Relaxed structures from a DFT study of these cases:
- MoOF4 adsorbed on a full inhibitor layer of acetylacetone (enol) (bound by Hacac + NH2* → C5H7O2* + NH3; 3.4 per nm²) on amorphous Si3N4 with 4.3 NH2 and 4.3 NH per nm²
- the reaction N-H* + MoOF4 → N-MoOF3* + HF at a full inhibitor layer of acetylacetone (enol) (bound by Hacac + NH2* → C5H7O2* + NH3; 3.4 per nm²) on amorphous Si3N4 with 4.3 NH2 and 4.3 NH per nm²
- the reaction [C5H7O2]* + MoOF4 → F* + [C5H7O2]MoOF3 at a full inhibitor layer of acetylacetone (enol) (bound by Hacac + NH2* → C5H7O2* + NH3; 3.4 per nm²) on amorphous Si3N4 with 4.3 NH2 and 4.3 NH per nm²
- MoOF4 adsorbed on a full inhibitor layer of acetylacetone (enol) (bound by Hacac + NH2* → C5H7O2* + NH3; 3.4 per nm²), less one molecule per cell, on amorphous Si3N4 with 4.3 NH2 and 4.3 NH per nm²
- the reaction N-H* + MoOF4 → N-MoOF3* + HF at a full inhibitor layer of acetylacetone (enol) (bound by Hacac + NH2* → C5H7O2* + NH3; 3.4 per nm²), less one molecule per cell, on amorphous Si3N4 with 4.3 NH2 and 4.3 NH per nm²
- the reaction MoOF4 → MoOF3* + F* at a full inhibitor layer of acetylacetone (enol) (bound by Hacac + NH2* → C5H7O2* + NH3; 3.4 per nm²), less one molecule per cell, on amorphous Si3N4 with 4.3 NH2 and 4.3 NH per nm²
- the reaction [C5H7O2]* + MoOF4 → F* + [C5H7O2]MoOF3 at a full inhibitor layer of acetylacetone (enol) (bound by Hacac + NH2* → C5H7O2* + NH3; 3.4 per nm²), less one molecule per cell, on amorphous Si3N4 with 4.3 NH2 and 4.3 NH per nm²

They can include metastable forms and reference structures, such as a clean host or a free molecule. Learned potentials proposed many of the starting structures, and made any amorphous part.

A slab (C20F4H48MoN42O9Si31), relaxed in r2SCAN+rVV10 with the first 39 atoms held:
155
Lattice="10.7284 0 0 0.5929 10.8538 0 0 0 27.5" pbc="T T F"
H 2.188 4.547 6
H 5.754 2.33 6.18
H 10.494 4.261 6.169
H 3.997 7.335 6.398
H 6.981 8.052 6.417
H 3.483 2.948 6.589
H 6.258 10.457 6.727
H 5.228 4.859 6.786
Si 1.007 4.577 6.898
H 1.956 8.568 7.009
H 10.335 1.802 7.178
N 3.734 6.919 7.282
Si 5.192 1.868 7.478
N 3.711 2.662 7.536
N 8.811 6.255 7.483
H 2.967 10.382 7.474
N 5.474 0.144 7.553
H 8.732 0.884 7.605
H 11.187 8.916 7.608
N 0.959 6.191 7.706
Si 7.428 7.49 7.714
N 8.138 0.096 7.828
Si 4.791 5.75 7.882
Si 2.231 7.385 7.867
N 10.335 8.554 8.019
N 1.193 3.546 8.275
Si 10.277 6.88 8.401
N 3.258 10.443 8.433
Si 10.619 2.415 8.501
N 6.178 6.616 8.522
Si 6.697 0.455 8.707
N 6.376 2.136 8.839
Si 2.889 3.427 8.774
Si 9.291 9.658 8.783
Si 8.696 4.95 8.914
N 7.897 8.588 8.904
N 9.094 3.269 8.985
N 3.942 4.813 9.137
N 2.371 7.853 9.543
N 0.546 1.133 9.549
Si 2.267 0.798 9.612
Si 3.49 9.263 9.635
Si 7.494 3.026 9.834
N 9.793 5.97 9.785
N 7.276 4.739 9.897
N 3.069 2.274 10.006
N 4.989 8.639 10.019
Si 6.648 8.92 10.045
Si 6.428 6.201 10.217
N 7.117 10.531 10.347
N 9.662 10.514 10.312
Si 3.931 5.1 10.825
N 3.434 10.57 10.803
Si 10.546 0.251 10.888
Si 1.968 7.078 11.112
N 7.049 7.588 11.097
N 5.016 6.291 11.245
N 2.316 5.345 11.33
N 7.775 2.427 11.44
Si 10.027 5.756 11.446
Si 8.445 10.344 11.511
Si 3.67 2.453 11.619
N 4.659 3.794 11.598
Si 4.713 7.955 11.636
N 0.982 9.679 11.63
N 11.109 7.056 11.745
N 10.517 4.108 11.761
N 3.044 7.992 12.145
N 4.757 1.269 12.196
N 10.51 1.361 12.243
Si 9.434 2.766 12.261
Si 1.412 4.233 12.341
Si 4.402 10.699 12.253
Si 10.655 8.57 12.437
N 8.974 8.863 12.366
Si 6.456 1.721 12.524
H 5.103 4.064 12.465
N 8.728 6.03 12.527
Si 7.936 7.518 12.528
N 2.231 2.715 12.6
N 5.299 9.28 12.604
N 7.427 0.391 12.914
Si 2.161 9.351 12.869
Si 1.287 1.374 13.187
H 8.531 5.283 13.19
N 2.958 10.836 13.303
H 5.323 9.078 13.609
O 6.226 2.854 13.728
H 7.74 10.652 13.687
N 9.029 3.235 13.833
O 1.14 4.836 13.897
H 3.53 6.083 13.856
O 7.023 7.597 13.927
N 0.881 8.787 13.889
H 3.779 4.347 14.147
H 8.556 2.571 14.425
H 9.72 3.733 14.394
H 6.185 5.226 14.447
C 3.399 5.277 14.582
H 0.999 8.103 14.625
H 9.558 0.225 14.779
O 0.754 1.608 14.755
C 1.964 5.091 14.914
O 5.632 0.271 15.025
C 6.32 3.17 15.014
H 9.376 8.482 15.039
H 9.316 6.719 15.064
O 4.465 8.171 15.057
H 3.392 1.296 15.249
C 7.413 7.695 15.21
C 6.587 4.615 15.255
H 7.669 4.773 15.296
H 3.975 5.511 15.471
C 8.872 7.623 15.491
C 9.166 0.337 15.787
C 1.377 1.255 15.883
H 8.908 1.391 15.923
H 2.803 2.814 15.935
H 8.868 10.582 15.923
C 2.773 1.728 16.04
O 9.955 4.622 16.041
C 5.864 0.911 16.055
C 6.204 2.313 16.067
C 5.071 7.961 16.11
H 6.174 4.942 16.207
C 1.536 5.146 16.205
C 6.51 7.833 16.216
H 9.064 7.636 16.56
C 10.95 4.848 16.733
C 0.763 0.511 16.847
C 10.761 10.827 16.825
H 2.298 5.39 16.933
H 3.181 1.447 17.008
H 6.338 2.773 17.038
H 6.926 7.817 17.216
H 3.253 8.06 17.249
C 5.77 0.233 17.4
C 4.298 7.801 17.398
H 5.506 10.414 17.399
H 7.255 10.474 17.56
H 1.348 0.269 17.723
H 4.367 6.76 17.734
F 0.802 7.719 17.684
O 10.375 10.061 17.74
H 5.693 0.938 18.226
C 10.828 4.761 18.235
H 4.726 8.401 18.204
H 10.739 3.704 18.505
H 9.91 5.256 18.552
H 0.949 5.186 18.765
F 9.241 7.921 18.885
Mo 10.957 8.563 19.257
F 1.846 9.502 19.27
O 0.691 7.399 20.354
F 10.214 9.825 20.381

A slab (C20F4H48MoN42O9Si31), relaxed in r2SCAN+rVV10 with the first 39 atoms held:
155
Lattice="10.7284 0 0 0.5929 10.8538 0 0 0 27.5" pbc="T T F"
H 2.188 4.547 6
H 5.754 2.33 6.18
H 10.494 4.261 6.169
H 3.997 7.335 6.398
H 6.981 8.052 6.417
H 3.483 2.948 6.589
H 6.258 10.457 6.727
H 5.228 4.859 6.786
Si 1.007 4.577 6.898
H 1.956 8.568 7.009
H 10.335 1.802 7.178
N 3.734 6.919 7.282
Si 5.192 1.868 7.478
N 3.711 2.662 7.536
N 8.811 6.255 7.483
H 2.967 10.382 7.474
N 5.474 0.144 7.553
H 8.732 0.884 7.605
H 11.187 8.916 7.608
N 0.959 6.191 7.706
Si 7.428 7.49 7.714
N 8.138 0.096 7.828
Si 4.791 5.75 7.882
Si 2.231 7.385 7.867
N 10.335 8.554 8.019
N 1.193 3.546 8.275
Si 10.277 6.88 8.401
N 3.258 10.443 8.433
Si 10.619 2.415 8.501
N 6.178 6.616 8.522
Si 6.697 0.455 8.707
N 6.376 2.136 8.839
Si 2.889 3.427 8.774
Si 9.291 9.658 8.783
Si 8.696 4.95 8.914
N 7.897 8.588 8.904
N 9.094 3.269 8.985
N 3.942 4.813 9.137
N 2.371 7.853 9.543
N 0.545 1.132 9.55
Si 2.266 0.798 9.612
Si 3.49 9.264 9.635
Si 7.495 3.026 9.837
N 9.794 5.969 9.786
N 7.276 4.739 9.897
N 3.069 2.274 10.006
N 4.989 8.64 10.015
Si 6.648 8.921 10.045
Si 6.428 6.201 10.216
N 7.119 10.532 10.35
N 9.663 10.51 10.313
Si 3.931 5.101 10.824
N 3.432 10.57 10.803
Si 10.546 0.25 10.889
Si 1.967 7.078 11.111
N 7.048 7.587 11.094
N 5.015 6.293 11.243
N 2.315 5.346 11.327
N 7.775 2.429 11.444
Si 10.024 5.755 11.448
Si 8.447 10.342 11.515
Si 3.673 2.453 11.618
N 4.66 3.795 11.595
Si 4.713 7.957 11.631
N 0.981 9.677 11.632
N 11.108 7.054 11.747
N 10.515 4.107 11.768
N 3.044 7.994 12.143
N 4.76 1.269 12.195
N 10.512 1.359 12.245
Si 9.434 2.761 12.269
Si 1.413 4.234 12.34
Si 4.403 10.7 12.251
Si 10.653 8.568 12.439
N 8.972 8.859 12.37
Si 6.46 1.716 12.53
H 5.12 4.058 12.456
N 8.724 6.029 12.529
Si 7.929 7.516 12.529
N 2.232 2.716 12.596
N 5.301 9.282 12.597
N 7.441 0.393 12.918
Si 2.162 9.352 12.869
Si 1.288 1.373 13.182
H 8.524 5.28 13.188
N 2.958 10.837 13.303
H 5.321 9.085 13.604
O 6.221 2.853 13.731
H 7.77 10.661 13.702
N 9.035 3.226 13.847
H 3.472 6.269 13.844
O 1.148 4.843 13.894
O 6.997 7.591 13.917
N 0.882 8.783 13.889
H 3.794 4.538 14.03
H 8.564 2.566 14.446
H 9.725 3.731 14.403
H 6.223 5.208 14.454
C 3.39 5.423 14.531
H 0.999 8.099 14.626
O 0.753 1.61 14.753
C 1.971 5.177 14.89
O 5.651 0.262 15.005
C 6.357 3.153 15.019
H 9.273 6.697 15.041
O 4.432 8.269 15.063
H 9.341 8.46 15.074
H 3.004 2.881 15.244
C 7.375 7.684 15.205
H 3.436 1.182 15.325
C 6.606 4.599 15.272
H 10.492 10.537 15.292
H 7.684 4.768 15.351
H 3.985 5.631 15.414
C 8.83 7.588 15.493
H 9.074 1.164 15.727
C 2.876 1.974 15.832
C 1.452 1.565 15.884
C 5.868 0.897 16.042
C 9.413 0.206 16.122
C 6.274 2.282 16.062
O 9.995 4.618 16.052
C 5.038 8.033 16.11
H 6.158 4.92 16.211
C 1.548 5.267 16.179
C 6.471 7.844 16.206
H 9.161 10.485 16.497
H 9.018 7.571 16.562
C 10.977 4.928 16.728
H 3.285 2.119 16.829
H 2.304 5.56 16.896
C 0.898 1.113 17.048
H 6.421 2.732 17.036
C 10.385 0.439 17.226
H 6.888 7.825 17.205
H 3.238 8.219 17.271
C 5.631 0.247 17.38
C 4.273 7.91 17.407
H 5.225 10.66 17.376
H 6.935 10.285 17.521
H 4.298 6.869 17.746
F 11.054 8.301 17.786
H 1.516 1.161 17.935
H 5.725 0.937 18.217
C 10.894 4.93 18.231
H 4.741 8.493 18.203
O 10.127 0.001 18.375
F 8.676 9.065 18.474
H 0.736 4.081 18.621
H 9.861 4.837 18.555
H 0.61 5.834 18.648
Mo 10.323 8.963 19.391
F 1.332 9.186 20.003
O 10.002 7.5 20.122
F 9.675 10.125 20.668

A slab (C20H48N42O8Si31), relaxed in r2SCAN+rVV10 with the first 39 atoms held:
149
Lattice="10.7284 0 0 0.5929 10.8538 0 0 0 27.5" pbc="T T F"
H 2.188 4.547 6
H 5.754 2.33 6.18
H 10.494 4.261 6.169
H 3.997 7.335 6.398
H 6.981 8.052 6.417
H 3.483 2.948 6.589
H 6.258 10.457 6.727
H 5.228 4.859 6.786
Si 1.007 4.577 6.898
H 1.956 8.568 7.009
H 10.335 1.802 7.178
N 3.734 6.919 7.282
Si 5.192 1.868 7.478
N 3.711 2.662 7.536
N 8.811 6.255 7.483
H 2.967 10.382 7.474
N 5.474 0.144 7.553
H 8.732 0.884 7.605
H 11.187 8.916 7.608
N 0.959 6.191 7.706
Si 7.428 7.49 7.714
N 8.138 0.096 7.828
Si 4.791 5.75 7.882
Si 2.231 7.385 7.867
N 10.335 8.554 8.019
N 1.193 3.546 8.275
Si 10.277 6.88 8.401
N 3.258 10.443 8.433
Si 10.619 2.415 8.501
N 6.178 6.616 8.522
Si 6.697 0.455 8.707
N 6.376 2.136 8.839
Si 2.889 3.427 8.774
Si 9.291 9.658 8.783
Si 8.696 4.95 8.914
N 7.897 8.588 8.904
N 9.094 3.269 8.985
N 3.942 4.813 9.137
N 2.371 7.853 9.543
N 0.546 1.133 9.549
Si 2.266 0.798 9.612
Si 3.489 9.265 9.636
Si 7.496 3.026 9.837
N 9.793 5.968 9.787
N 7.275 4.739 9.896
N 3.07 2.274 10.004
N 4.988 8.639 10.017
Si 6.647 8.92 10.044
Si 6.427 6.2 10.216
N 7.115 10.532 10.348
N 9.662 10.514 10.312
Si 3.93 5.099 10.824
N 3.432 10.571 10.803
Si 10.547 0.253 10.89
Si 1.965 7.078 11.111
N 7.051 7.585 11.09
N 5.015 6.292 11.245
N 2.313 5.344 11.324
N 7.776 2.434 11.447
Si 10.024 5.755 11.45
Si 8.445 10.347 11.511
Si 3.667 2.453 11.619
N 4.657 3.794 11.599
Si 4.707 7.955 11.633
N 0.984 9.677 11.626
N 11.106 7.056 11.744
N 10.511 4.108 11.777
N 3.041 7.99 12.144
N 4.758 1.271 12.196
N 10.51 1.357 12.246
Si 9.436 2.758 12.28
Si 1.414 4.228 12.337
Si 4.4 10.702 12.255
Si 10.655 8.571 12.433
N 8.971 8.864 12.367
Si 6.456 1.723 12.526
H 5.088 4.065 12.472
N 8.724 6.032 12.535
Si 7.931 7.519 12.521
N 2.228 2.711 12.595
N 5.298 9.281 12.598
N 7.43 0.394 12.915
Si 2.16 9.353 12.87
Si 1.282 1.371 13.204
H 8.536 5.295 13.209
N 2.96 10.835 13.304
H 5.319 9.083 13.602
O 6.226 2.861 13.729
H 7.755 10.659 13.695
H 3.631 6.019 13.778
N 9.05 3.195 13.874
O 1.158 4.853 13.889
O 6.994 7.595 13.912
N 0.878 8.786 13.884
H 3.747 4.291 14.195
H 9.751 3.698 14.416
H 6.236 5.223 14.439
H 8.646 2.483 14.467
C 3.429 5.276 14.554
H 0.995 8.11 14.627
O 0.77 1.616 14.763
H 9.501 0.125 14.855
C 1.98 5.219 14.867
O 5.617 0.282 15.014
C 6.358 3.17 15.011
O 4.411 8.148 15.04
H 9.313 8.553 14.973
H 9.282 6.794 15.07
H 3.422 1.723 15.176
C 7.373 7.733 15.19
C 6.622 4.615 15.257
H 7.702 4.775 15.325
H 4.005 5.534 15.436
C 8.83 7.707 15.467
C 9.294 0.189 15.925
C 1.465 1.247 15.866
C 5.86 0.92 16.041
C 2.777 1.924 16.036
C 6.252 2.307 16.06
H 2.619 3.004 16.093
O 9.998 4.774 16.06
C 1.522 5.519 16.114
C 5.027 7.996 16.094
H 9.155 1.247 16.163
H 6.182 4.943 16.197
C 6.465 7.873 16.194
H 8.983 10.484 16.16
H 9.042 7.784 16.53
C 10.914 5.353 16.645
C 0.985 0.346 16.749
C 11.034 10.487 16.726
H 2.266 5.894 16.805
H 3.279 1.591 16.942
H 6.4 2.759 17.032
H 6.885 7.896 17.192
H 3.242 8.258 17.262
C 5.707 0.254 17.39
C 4.264 7.904 17.398
O 10.886 9.479 17.415
H 5.422 10.463 17.364
H 1.634 0.078 17.575
H 7.17 10.472 17.575
H 4.239 6.856 17.719
C 10.697 5.936 18.021
H 10.897 7.013 18.008
H 5.626 0.969 18.208
H 4.757 8.456 18.2
H 9.675 5.752 18.347
H 0.666 5.49 18.735

A slab (C20H48N42O8Si31), relaxed in r2SCAN+rVV10 with the first 39 atoms held:
149
Lattice="10.7284 0 0 0.5929 10.8538 0 0 0 27.5" pbc="T T F"
H 2.188 4.547 6
H 5.754 2.33 6.18
H 10.494 4.261 6.169
H 3.997 7.335 6.398
H 6.981 8.052 6.417
H 3.483 2.948 6.589
H 6.258 10.457 6.727
H 5.228 4.859 6.786
Si 1.007 4.577 6.898
H 1.956 8.568 7.009
H 10.335 1.802 7.178
N 3.734 6.919 7.282
Si 5.192 1.868 7.478
N 3.711 2.662 7.536
N 8.811 6.255 7.483
H 2.967 10.382 7.474
N 5.474 0.144 7.553
H 8.732 0.884 7.605
H 11.187 8.916 7.608
N 0.959 6.191 7.706
Si 7.428 7.49 7.714
N 8.138 0.096 7.828
Si 4.791 5.75 7.882
Si 2.231 7.385 7.867
N 10.335 8.554 8.019
N 1.193 3.546 8.275
Si 10.277 6.88 8.401
N 3.258 10.443 8.433
Si 10.619 2.415 8.501
N 6.178 6.616 8.522
Si 6.697 0.455 8.707
N 6.376 2.136 8.839
Si 2.889 3.427 8.774
Si 9.291 9.658 8.783
Si 8.696 4.95 8.914
N 7.897 8.588 8.904
N 9.094 3.269 8.985
N 3.942 4.813 9.137
N 2.371 7.853 9.543
N 0.548 1.13 9.541
Si 2.268 0.799 9.611
Si 3.491 9.264 9.636
Si 7.496 3.024 9.837
N 9.79 5.97 9.789
N 7.276 4.739 9.898
N 3.067 2.275 10.007
N 4.99 8.64 10.02
Si 6.65 8.922 10.046
Si 6.428 6.2 10.217
N 7.118 10.533 10.349
N 9.663 10.514 10.307
Si 3.929 5.1 10.824
N 3.435 10.571 10.805
Si 10.548 0.251 10.879
Si 1.965 7.075 11.109
N 7.05 7.586 11.098
N 5.015 6.291 11.246
N 2.311 5.341 11.323
N 7.777 2.429 11.441
Si 10.021 5.755 11.452
Si 8.449 10.356 11.512
Si 3.671 2.452 11.62
N 4.654 3.795 11.595
Si 4.709 7.953 11.633
N 0.987 9.677 11.618
N 11.107 7.054 11.742
N 10.503 4.11 11.782
N 3.043 7.987 12.143
N 4.762 1.272 12.197
N 10.516 1.353 12.229
Si 9.431 2.747 12.288
Si 1.408 4.225 12.332
Si 4.404 10.704 12.256
Si 10.659 8.573 12.428
N 8.979 8.871 12.358
Si 6.466 1.728 12.535
H 5.124 4.058 12.45
N 8.73 6.044 12.548
Si 7.941 7.533 12.524
N 2.227 2.711 12.601
N 5.296 9.279 12.603
N 7.443 0.401 12.914
Si 2.161 9.351 12.859
Si 1.278 1.365 13.19
H 8.544 5.321 13.236
N 2.957 10.833 13.308
H 5.333 9.086 13.605
O 6.237 2.894 13.701
H 7.833 10.689 13.728
N 9.052 3.143 13.89
O 1.16 4.858 13.888
H 3.614 6.023 13.873
O 7.031 7.627 13.936
N 0.886 8.775 13.877
H 3.758 4.273 14.126
H 9.711 3.748 14.371
H 6.188 5.283 14.411
H 8.834 2.373 14.518
C 3.429 5.211 14.582
H 1.014 8.06 14.58
O 0.698 1.636 14.724
C 1.982 5.124 14.892
O 5.609 0.336 14.986
C 6.313 3.226 14.981
H 9.421 7.145 15.04
O 4.424 8.071 15.046
H 9.228 8.904 15.045
C 6.608 4.666 15.206
H 7.693 4.803 15.21
C 7.402 7.827 15.203
H 3.13 2.506 15.352
H 4.011 5.394 15.479
C 8.857 7.971 15.48
H 3.141 0.783 15.623
C 1.249 1.665 15.929
O 9.913 4.968 15.942
C 5.847 0.979 16.011
C 2.732 1.724 16.001
C 6.143 2.386 16.035
C 5.047 7.942 16.099
O 9.039 1.12 16.186
H 6.232 5.005 16.169
C 1.525 5.311 16.164
C 6.486 7.899 16.207
C 10.895 5.202 16.643
H 9.047 7.993 16.552
H 2.283 5.529 16.906
C 0.472 1.64 17.048
H 3.078 1.894 17.019
H 6.261 2.844 17.008
C 9.77 1.426 17.125
H 6.896 7.971 17.207
H 3.238 8.074 17.243
C 5.815 0.282 17.352
C 4.283 7.817 17.403
H 5.615 10.391 17.352
H 7.362 10.619 17.479
H 4.349 6.784 17.761
H 0.997 1.755 17.988
C 10.72 5.404 18.135
H 5.685 0.973 18.184
H 4.713 8.445 18.186
H 8.174 1.982 18.434
H 9.669 5.299 18.398
H 0.35 6.394 18.428
C 9.166 1.54 18.516
H 0.585 4.671 18.687
H 9.046 0.536 18.935
H 9.78 2.126 19.2

A slab (C20F4H48MoN42O9Si31), relaxed in r2SCAN+rVV10 with the first 39 atoms held:
155
Lattice="10.7284 0 0 0.5929 10.8538 0 0 0 27.5" pbc="T T F"
H 2.188 4.547 6
H 5.754 2.33 6.18
H 10.494 4.261 6.169
H 3.997 7.335 6.398
H 6.981 8.052 6.417
H 3.483 2.948 6.589
H 6.258 10.457 6.727
H 5.228 4.859 6.786
Si 1.007 4.577 6.898
H 1.956 8.568 7.009
H 10.335 1.802 7.178
N 3.734 6.919 7.282
Si 5.192 1.868 7.478
N 3.711 2.662 7.536
N 8.811 6.255 7.483
H 2.967 10.382 7.474
N 5.474 0.144 7.553
H 8.732 0.884 7.605
H 11.187 8.916 7.608
N 0.959 6.191 7.706
Si 7.428 7.49 7.714
N 8.138 0.096 7.828
Si 4.791 5.75 7.882
Si 2.231 7.385 7.867
N 10.335 8.554 8.019
N 1.193 3.546 8.275
Si 10.277 6.88 8.401
N 3.258 10.443 8.433
Si 10.619 2.415 8.501
N 6.178 6.616 8.522
Si 6.697 0.455 8.707
N 6.376 2.136 8.839
Si 2.889 3.427 8.774
Si 9.291 9.658 8.783
Si 8.696 4.95 8.914
N 7.897 8.588 8.904
N 9.094 3.269 8.985
N 3.942 4.813 9.137
N 2.371 7.853 9.543
Si 2.26 0.795 9.613
N 0.538 1.134 9.552
Si 3.491 9.259 9.629
Si 7.494 3.026 9.846
N 9.799 5.975 9.797
N 7.276 4.74 9.892
N 3.075 2.263 9.994
N 4.985 8.637 10.017
Si 6.643 8.919 10.038
Si 6.426 6.199 10.212
N 7.111 10.528 10.346
N 9.652 10.5 10.326
Si 3.931 5.099 10.824
N 3.418 10.556 10.805
Si 10.528 0.277 10.894
Si 1.967 7.066 11.108
N 7.046 7.588 11.083
N 5.015 6.29 11.241
N 2.31 5.345 11.315
N 7.774 2.445 11.459
Si 10.021 5.753 11.467
Si 8.427 10.332 11.52
Si 3.68 2.455 11.605
N 4.675 3.793 11.582
Si 4.72 7.948 11.637
N 0.964 9.676 11.598
N 10.517 4.118 11.806
N 11.109 7.066 11.78
N 3.042 7.992 12.125
N 4.769 1.269 12.171
Si 4.407 10.719 12.244
N 10.517 1.358 12.264
Si 9.436 2.764 12.32
Si 1.427 4.236 12.366
Si 10.628 8.584 12.411
N 8.943 8.84 12.411
Si 6.47 1.718 12.539
H 5.108 4.059 12.457
N 8.705 6.016 12.532
Si 7.883 7.486 12.54
N 2.243 2.711 12.569
N 5.288 9.294 12.585
Si 2.198 9.381 12.773
N 7.44 0.384 12.91
Si 1.298 1.4 13.214
H 8.506 5.263 13.186
N 2.952 10.845 13.283
H 5.482 9.179 13.573
H 7.817 10.663 13.716
O 6.181 2.753 13.798
O 6.792 7.481 13.819
N 9.041 3.182 13.906
O 1.254 4.828 13.914
H 3.621 6.008 13.868
N 0.915 8.834 13.879
H 3.985 4.281 14.065
H 9.74 3.727 14.416
H 8.792 2.432 14.547
C 3.557 5.16 14.553
H 6.455 4.99 14.666
O 0.822 1.722 14.764
C 2.143 4.896 14.924
O 6.31 10.797 15.008
H 3.346 2.496 15.092
C 6.379 2.917 15.111
H 8.751 6.117 15.14
C 6.995 7.37 15.15
H 9.006 7.849 15.108
O 3.918 8.116 15.159
H 4.147 5.392 15.435
H 3.348 0.795 15.499
C 6.647 4.324 15.503
C 8.386 7.062 15.535
F 11.063 6.952 15.58
Mo 0.904 8.712 15.749
C 2.995 1.774 15.83
H 7.695 4.411 15.799
C 1.512 1.764 15.913
C 6.231 0.529 15.973
F 2.15 10.046 16.017
C 6.388 1.956 16.064
O 10.147 4.458 16.112
C 6.06 7.612 16.098
C 4.735 8.218 16.079
C 1.778 4.776 16.218
O 10.194 9.41 16.219
O 9.329 1.538 16.439
H 6.033 4.625 16.352
H 8.533 7.064 16.612
H 3.438 2.013 16.794
C 0.438 4.652 16.767
H 2.578 4.885 16.938
H 6.676 2.325 17.041
H 7.244 9.566 17.039
H 4.709 10.093 17.026
C 0.867 1.752 17.107
H 6.456 7.496 17.099
C 7.359 10.636 17.163
H 7.822 0.042 17.259
C 10.176 1.597 17.326
C 4.471 9.064 17.304
F 1.666 7.959 17.383
H 3.432 9.048 17.602
H 1.502 1.79 17.983
H 2.809 6.961 17.973
H 6.264 0.114 18.075
H 5.106 8.777 18.138
C 0.336 4.876 18.257
F 3.498 6.424 18.329
H 0.387 5.955 18.438
H 10.11 4.503 18.626
C 9.754 1.446 18.776
H 1.167 4.425 18.8
H 8.726 1.782 18.9
H 9.798 0.384 19.041
H 10.41 1.983 19.461

A slab (C20F3H47MoN42O9Si31), relaxed in r2SCAN+rVV10 with the first 39 atoms held:
153
Lattice="10.7284 0 0 0.5929 10.8538 0 0 0 27.5" pbc="T T F"
H 2.188 4.547 6
H 5.754 2.33 6.18
H 10.494 4.261 6.169
H 3.997 7.335 6.398
H 6.981 8.052 6.417
H 3.483 2.948 6.589
H 6.258 10.457 6.727
H 5.228 4.859 6.786
Si 1.007 4.577 6.898
H 1.956 8.568 7.009
H 10.335 1.802 7.178
N 3.734 6.919 7.282
Si 5.192 1.868 7.478
N 3.711 2.662 7.536
N 8.811 6.255 7.483
H 2.967 10.382 7.474
N 5.474 0.144 7.553
H 8.732 0.884 7.605
H 11.187 8.916 7.608
N 0.959 6.191 7.706
Si 7.428 7.49 7.714
N 8.138 0.096 7.828
Si 4.791 5.75 7.882
Si 2.231 7.385 7.867
N 10.335 8.554 8.019
N 1.193 3.546 8.275
Si 10.277 6.88 8.401
N 3.258 10.443 8.433
Si 10.619 2.415 8.501
N 6.178 6.616 8.522
Si 6.697 0.455 8.707
N 6.376 2.136 8.839
Si 2.889 3.427 8.774
Si 9.291 9.658 8.783
Si 8.696 4.95 8.914
N 7.897 8.588 8.904
N 9.094 3.269 8.985
N 3.942 4.813 9.137
N 2.371 7.853 9.543
Si 2.258 0.796 9.612
N 0.535 1.131 9.558
Si 3.49 9.262 9.63
Si 7.494 3.026 9.846
N 9.798 5.974 9.797
N 7.276 4.739 9.894
N 3.071 2.266 9.995
N 4.986 8.636 10.013
Si 6.644 8.919 10.04
Si 6.427 6.199 10.211
N 7.119 10.528 10.348
N 9.663 10.484 10.332
Si 3.932 5.103 10.823
N 3.417 10.561 10.8
Si 10.537 0.264 10.908
Si 1.963 7.072 11.107
N 7.059 7.582 11.075
N 5.016 6.295 11.241
N 2.31 5.348 11.308
N 7.773 2.441 11.458
Si 10.019 5.753 11.467
Si 8.433 10.328 11.525
Si 3.681 2.455 11.602
N 4.674 3.795 11.579
Si 4.707 7.954 11.634
N 0.966 9.676 11.655
N 10.515 4.117 11.805
N 11.107 7.065 11.778
N 3.035 7.989 12.133
N 4.764 1.267 12.168
Si 4.4 10.713 12.238
N 10.518 1.36 12.269
Si 9.433 2.761 12.318
H 5.125 4.055 12.446
Si 1.427 4.239 12.352
Si 10.627 8.573 12.44
N 8.943 8.839 12.421
Si 6.465 1.708 12.536
N 8.711 6.018 12.544
Si 7.887 7.487 12.534
N 2.245 2.718 12.57
N 5.299 9.295 12.569
Si 2.19 9.349 12.848
N 7.443 0.383 12.914
Si 1.3 1.403 13.215
H 8.518 5.269 13.204
N 2.948 10.843 13.283
H 5.379 9.14 13.572
H 7.841 10.669 13.73
O 6.178 2.75 13.794
H 3.659 6.037 13.804
O 6.806 7.482 13.826
N 9.042 3.188 13.906
O 1.252 4.865 13.896
N 0.893 8.774 13.932
H 3.931 4.294 14.009
H 9.742 3.746 14.396
C 3.562 5.198 14.497
H 8.804 2.443 14.558
H 6.522 4.979 14.656
O 0.809 1.767 14.759
C 2.143 5.008 14.888
O 4.102 8.185 14.871
H 3.336 2.534 15.035
H 9.058 7.778 14.972
O 6.25 10.805 15.002
C 6.386 2.907 15.104
C 7.017 7.402 15.146
H 8.723 6.108 15.343
H 4.182 5.395 15.366
H 3.331 0.861 15.545
C 6.681 4.31 15.498
C 8.408 7.13 15.554
O 9.798 9.86 15.66
C 2.984 1.861 15.817
H 7.722 4.372 15.819
Mo 0.569 9.139 15.783
F 2.1 10.181 15.772
C 1.501 1.86 15.906
C 4.653 7.933 15.943
C 6.107 0.537 15.993
C 6.358 1.952 16.063
O 10.159 4.628 16.063
C 6.037 7.546 16.079
C 1.774 4.983 16.189
F 11.042 7.36 16.24
H 6.053 4.625 16.332
O 9.3 1.718 16.539
H 8.571 7.321 16.611
C 0.436 4.835 16.733
H 3.433 2.154 16.764
H 2.572 5.129 16.908
H 6.643 2.319 17.041
C 0.872 1.886 17.109
H 6.382 7.394 17.094
H 2.906 7.536 17.11
C 3.865 8.046 17.227
H 6.835 9.593 17.156
C 7.023 10.655 17.268
C 10.188 1.733 17.385
H 3.637 9.1 17.407
H 8.074 10.831 17.511
F 0.84 9.332 17.672
H 1.53 1.93 17.968
H 5.832 0.204 18.09
H 4.387 7.641 18.093
C 0.323 5.017 18.228
H 0.477 6.075 18.462
H 10.062 4.716 18.564
C 9.84 1.52 18.845
H 1.09 4.449 18.758
H 8.781 1.715 19.007
H 10.052 0.475 19.094
H 10.443 2.143 19.508
